Relaxed surfaces of Ge2Sb2Te5 (P-3m1)

Miller indices refer to the conventional cell with roughly a = 4.3 Å, c = 18.0 Å. A slab's termination, or an adsorbate's site, needn't be the most stable one. Unless it was free, the lattice is the bulk crystal's, which may come from another functional.

A (0001) slab (Ge2Sb2Te5), relaxed in r2SCAN+D4:
9
Lattice="4.2175 0 0 -2.1087 3.6525 0 0 0 29.0831" pbc="T T F"
Te 2.109 1.217 7.131
Ge 0 0 8.529
Te 0 2.435 10.789
Sb 2.109 1.217 12.523
Te 0 0 14.542
Sb 0 2.435 16.56
Te 2.109 1.217 18.294
Ge 0 0 20.554
Te 0 2.435 21.952
